Relaxed structures: Cmcm InPO4(011) on Cmcm Ta3N5(110)

1 cell of InPO4(011) on 1 of Ta3N5(110), with [100] along [1-10]; the film is strained by +2.7% and −1.7% in the plane and −0.7% along its normal. The learned potential PET-MAD placed the film on the substrate, for up to three pairs of terminations. DFT then relaxed up to 6 Å on each side of the interface, with the rest of the substrate held and the rest of the film rigid, and the same atoms of each slab alone.

The interface (14 In, 70 N, 56 O, 14 P and 42 Ta atoms), relaxed in r2SCAN+rVV10:
196
Lattice="5.4743 0 0 0 10.272 0 0 0 56" pbc="T T F"
N 0.017 5.902 6.549
N 0.022 9.509 6.551
N 0.725 2.568 6.852
Ta 0.86 7.705 7.085
Ta 1.366 0.642 7.27
Ta 1.364 4.5 7.27
N 2.422 6.398 7.392
N 2.427 9.009 7.387
N 3.303 3.927 7.747
N 3.302 1.212 7.752
Ta 4.069 5.758 8.028
Ta 4.071 9.65 8.03
Ta 4.644 2.568 8.305
N 5.16 7.705 8.576
N 0.367 0.751 8.838
N 0.366 4.384 8.837
N 3.914 5.898 10.143
N 3.913 9.512 10.142
N 4.569 2.568 10.399
Ta 4.955 7.702 10.602
Ta 0.092 0.607 10.83
Ta 0.092 4.526 10.83
N 0.919 6.36 11.183
N 0.922 9.046 11.184
N 1.83 1.224 11.45
N 1.83 3.912 11.45
Ta 2.659 5.753 11.764
Ta 2.659 9.655 11.764
Ta 3.265 2.568 11.993
N 3.649 7.704 12.138
N 4.333 0.757 12.397
N 4.333 4.379 12.397
N 2.53 5.893 13.786
N 2.53 9.515 13.786
N 3.214 2.568 14.045
Ta 3.597 7.704 14.19
Ta 4.203 0.617 14.419
Ta 4.203 4.519 14.419
N 5.033 6.36 14.733
N 5.033 9.048 14.733
N 0.459 1.224 15.074
N 0.459 3.912 15.074
Ta 1.289 5.753 15.387
Ta 1.289 9.655 15.387
Ta 1.895 2.568 15.617
N 2.278 7.704 15.762
N 2.962 0.757 16.02
N 2.962 4.379 16.02
N 1.159 5.893 17.409
N 1.159 9.515 17.409
N 1.843 2.568 17.668
Ta 2.226 7.704 17.813
Ta 2.832 0.617 18.042
Ta 2.832 4.519 18.042
N 3.662 6.36 18.356
N 3.662 9.048 18.356
N 4.563 1.224 18.697
N 4.563 3.912 18.697
Ta 5.392 5.753 19.011
Ta 5.392 9.655 19.011
Ta 0.524 2.568 19.24
N 0.907 7.704 19.385
N 1.591 0.757 19.644
N 1.591 4.379 19.644
N 5.263 5.893 21.033
N 5.263 9.515 21.033
N 0.472 2.568 21.291
Ta 0.856 7.704 21.437
Ta 1.462 0.617 21.666
Ta 1.462 4.519 21.666
N 2.291 6.36 21.98
N 2.291 9.048 21.98
N 3.192 1.224 22.32
N 3.192 3.912 22.32
Ta 4.021 5.753 22.634
Ta 4.021 9.655 22.634
Ta 4.627 2.568 22.863
N 5.011 7.704 23.009
N 0.221 0.757 23.267
N 0.221 4.379 23.267
N 3.892 5.893 24.656
N 3.892 9.515 24.656
N 4.576 2.568 24.915
Ta 4.959 7.704 25.06
Ta 0.091 0.617 25.289
Ta 0.091 4.519 25.289
N 0.929 9.053 25.537
N 0.931 6.36 25.604
N 1.804 1.224 25.955
N 1.817 3.922 25.95
Ta 2.643 9.665 26.227
Ta 2.667 5.759 26.285
Ta 3.255 2.593 26.452
N 3.714 7.676 26.694
N 4.276 0.727 26.853
N 4.304 4.424 26.886
N 2.399 9.384 28.207
N 3.248 2.616 28.45
N 2.481 5.931 28.36
Ta 3.621 7.694 28.725
Ta 4.186 0.572 28.877
Ta 4.203 4.523 28.973
N 0.445 1.262 29.33
N 5.02 6.365 29.316
N 4.951 9.054 29.294
N 0.494 3.933 29.422
Ta 1.365 9.72 29.797
Ta 1.915 2.501 29.879
Ta 1.306 5.71 29.948
N 2.832 0.72 30.302
N 2.033 7.802 30.521
N 2.973 4.276 30.596
O 0.658 5.395 31.833
O 1.586 2.389 31.904
O 0.719 10.243 31.944
O 4.638 1.965 31.956
P 0.473 1.433 32.485
In 1.698 8.316 32.598
In 3.364 3.471 32.66
P 0.66 5.476 33.354
O 0.667 6.942 33.77
O 1.953 4.774 33.875
O 4.84 4.779 33.857
O 0.636 1.607 33.963
O 2.34 9.518 34.214
O 3.389 7.33 34.303
O 3.372 2.287 34.439
O 4.864 9.369 34.362
P 3.572 8.763 34.868
In 3.401 5.518 35.398
In 0.771 0.273 35.462
P 3.426 2.349 35.947
O 3.409 8.902 36.367
O 2.154 1.621 36.542
O 4.709 1.635 36.506
O 3.419 3.777 36.492
O 1.96 6.4 36.827
O 4.862 6.397 36.822
O 0.679 4.269 36.932
O 0.68 9.271 37.05
P 0.674 5.702 37.416
In 0.672 2.479 37.977
In 3.411 7.617 37.977
P 0.674 9.531 38.54
O 0.673 5.937 38.912
O 0.676 0.703 39.014
O 1.964 8.854 39.118
O 4.857 8.855 39.116
O 2.123 3.41 39.399
O 4.703 3.409 39.401
O 3.412 1.287 39.508
O 3.414 6.328 39.607
P 3.411 2.732 39.978
In 0.674 4.646 40.54
In 3.409 9.781 40.54
P 3.411 6.561 41.103
O 3.41 2.967 41.474
O 3.413 8.005 41.577
O 2.12 5.884 41.679
O 4.701 5.883 41.681
O 1.966 0.438 41.964
O 4.86 0.44 41.962
O 0.675 8.589 42.071
O 0.676 3.358 42.17
P 0.674 10.034 42.541
In 3.411 1.676 43.103
In 0.672 6.811 43.103
P 0.674 3.591 43.666
O 0.673 10.268 44.037
O 0.674 5.032 44.143
O 1.971 2.922 44.267
O 4.849 2.923 44.264
O 2.131 7.706 44.475
O 4.692 7.704 44.479
O 3.413 0.353 44.69
O 3.409 5.577 44.684
P 3.41 7.036 45.087
In 0.673 8.894 45.599
In 3.409 3.842 45.793
P 3.412 0.574 46.181
O 3.407 7.325 46.565
O 3.41 1.991 46.717
O 2.127 10.149 46.746
O 4.694 10.148 46.751
O 1.991 4.674 47.329
O 4.833 4.674 47.322
O 0.673 7.731 47.262
O 0.675 2.568 47.52
P 0.672 4.062 48.017
In 0.675 0.676 48.093
In 3.409 6.167 48.291
P 0.67 7.823 48.794
O 1.934 7.164 49.343
O 4.873 7.175 49.343
O 0.675 9.336 49.274
O 0.667 4.255 49.472

The strained slab of Cmcm InPO4(011) alone (14 In, 56 O and 14 P atoms), relaxed in r2SCAN+rVV10:
84
Lattice="5.4743 0 0 0 10.272 0 0 0 32" pbc="T T F"
O 0.639 5.086 7.098
O 1.908 2.147 7.208
O 4.849 2.145 7.207
O 0.643 10.249 7.284
P 0.641 1.488 7.756
In 3.38 3.146 8.251
In 0.641 8.62 8.443
P 0.641 5.256 8.555
O 0.64 6.743 9.072
O 1.956 4.635 9.24
O 4.802 4.634 9.241
O 0.639 1.598 9.29
O 3.377 7.311 9.82
O 2.099 9.43 9.786
O 4.658 9.429 9.787
O 3.377 1.989 9.977
P 3.378 8.729 10.357
In 3.378 5.464 10.751
In 0.64 0.415 10.934
P 3.377 2.275 11.455
O 3.378 8.944 11.85
O 3.377 3.733 11.868
O 2.096 1.602 12.067
O 4.657 1.601 12.067
O 1.936 6.383 12.28
O 4.82 6.383 12.279
O 0.64 4.267 12.405
O 0.641 9.324 12.497
P 0.64 5.71 12.877
In 0.638 2.487 13.439
In 3.377 7.624 13.439
P 0.64 9.539 14.002
O 0.639 5.945 14.373
O 0.642 0.71 14.476
O 1.93 8.861 14.579
O 4.823 8.862 14.578
O 2.089 3.418 14.86
O 4.669 3.416 14.863
O 3.378 1.295 14.97
O 3.38 6.335 15.068
P 3.377 2.739 15.44
In 0.64 4.653 16.001
In 3.375 9.789 16.002
P 3.377 6.568 16.564
O 3.376 2.974 16.936
O 3.379 8.012 17.038
O 2.086 5.891 17.14
O 4.668 5.891 17.142
O 1.932 0.446 17.425
O 4.826 0.447 17.423
O 0.641 8.596 17.532
O 0.642 3.365 17.631
P 0.64 10.041 18.003
In 3.377 1.683 18.564
In 0.638 6.818 18.564
P 0.64 3.598 19.127
O 0.639 0.004 19.499
O 0.64 5.04 19.604
O 1.937 2.929 19.728
O 4.815 2.93 19.725
O 2.097 7.714 19.937
O 4.659 7.711 19.94
O 3.376 5.584 20.145
O 3.379 0.36 20.152
P 3.376 7.043 20.548
In 0.64 8.901 21.06
In 3.376 3.849 21.254
P 3.378 0.581 21.642
O 3.373 7.333 22.027
O 3.376 1.998 22.179
O 2.093 10.157 22.208
O 4.66 10.155 22.212
O 0.639 7.738 22.723
O 1.957 4.682 22.79
O 4.799 4.681 22.783
O 0.641 2.575 22.982
P 0.638 4.069 23.478
In 0.641 0.683 23.555
In 3.375 6.174 23.753
P 0.636 7.831 24.256
O 0.641 9.343 24.736
O 1.9 7.171 24.805
O 4.84 7.182 24.804
O 0.633 4.263 24.933
